Relaxed structures: In0.25Ga0.75As/Al0.0625Ga0.9375As0.75Sb0.25 on GaAs(001)

Each layer is strained to the substrate's lattice, and an alloy is one quasirandom cell.

A superlattice of the two layers (Al2As43Ga39In7Sb5), relaxed in r2SCAN:
96
Lattice="7.9917 0 0 0 7.9917 0 0 0 35.2001" pbc="T T T"
Ga 7.948 3.993 0.634
In 7.923 0.007 0.685
Ga 4.031 4.004 0.677
Ga 4.067 7.985 0.71
As 1.981 4 1.987
As 2.087 7.988 2.08
As 5.999 3.991 2.172
As 5.909 0.008 2.307
In 2.005 2.022 3.655
Ga 5.976 2.028 3.689
In 2.002 5.97 3.662
Ga 5.982 5.967 3.653
As 4.075 2.013 5.212
As 7.904 2.002 5.194
As 4.099 5.976 5.178
As 7.883 5.988 5.168
Ga 4.04 4.01 6.597
Ga 7.939 4.009 6.601
Ga 4.044 7.974 6.592
Ga 7.94 7.976 6.595
As 2.006 4.079 7.931
As 1.998 7.902 7.95
As 5.99 0.001 8.081
As 5.975 3.994 8.063
In 2.021 2.009 9.482
Ga 5.976 2.012 9.484
Ga 2.019 5.975 9.46
Ga 5.982 5.981 9.476
As 7.986 5.906 10.849
As 7.887 2.09 10.946
As 4.014 5.99 10.932
As 4.105 1.995 11.032
Ga 4.048 4.016 12.408
Ga 7.928 4.021 12.402
Ga 4.051 7.966 12.405
In 7.947 7.967 12.409
As 1.99 4.001 13.712
As 2.102 7.988 13.816
As 5.986 4.021 13.939
As 5.902 7.973 13.994
In 2.013 2.031 15.386
Ga 5.966 1.998 15.377
In 2.011 5.962 15.396
Ga 5.967 5.999 15.413
As 4.092 2.001 16.933
As 7.885 1.977 16.887
As 4.085 5.994 16.947
As 7.89 6.015 16.902
Al 7.966 0.001 18.346
Ga 4.11 3.995 18.322
Ga 7.876 3.995 18.264
Ga 4.024 0.003 18.371
As 1.988 0.003 19.78
Sb 1.981 4 19.78
As 6.009 3.998 19.81
As 6.005 7.99 19.797
Ga 6.005 1.993 21.202
Ga 5.994 6 21.215
Ga 1.984 1.916 21.303
Ga 1.992 6.084 21.314
As 4.036 1.984 22.636
As 7.948 1.982 22.688
As 4.034 6.009 22.68
As 7.946 6.011 22.689
Ga 4.084 0.026 24.08
Ga 7.887 0 24.118
Ga 4.069 3.971 24.061
Ga 7.906 3.997 24.101
Sb 2.007 0.02 25.619
As 5.97 0.021 25.593
Sb 2.012 3.972 25.625
As 5.969 3.974 25.592
Ga 5.93 6.008 26.975
Ga 5.988 1.981 27.068
Ga 2.109 5.993 27.193
Ga 1.992 1.993 27.277
As 4.049 1.971 28.585
As 7.93 1.966 28.606
As 4.08 6.024 28.578
Sb 7.95 6.012 28.599
Ga 4.106 3.998 29.938
Ga 4.028 0.005 30.072
Ga 7.879 3.9 30.067
Al 7.981 0.095 30.176
As 2.031 0.021 31.549
Sb 2.043 3.985 31.49
As 5.944 3.978 31.514
As 5.976 0.018 31.558
Ga 5.973 5.979 32.931
Ga 5.945 2.014 32.964
Ga 2.026 6.062 33.033
Ga 2.057 1.94 33.061
As 7.961 2.072 34.338
As 7.956 5.925 34.346
As 4.042 6.01 34.449
As 4.042 1.983 34.491
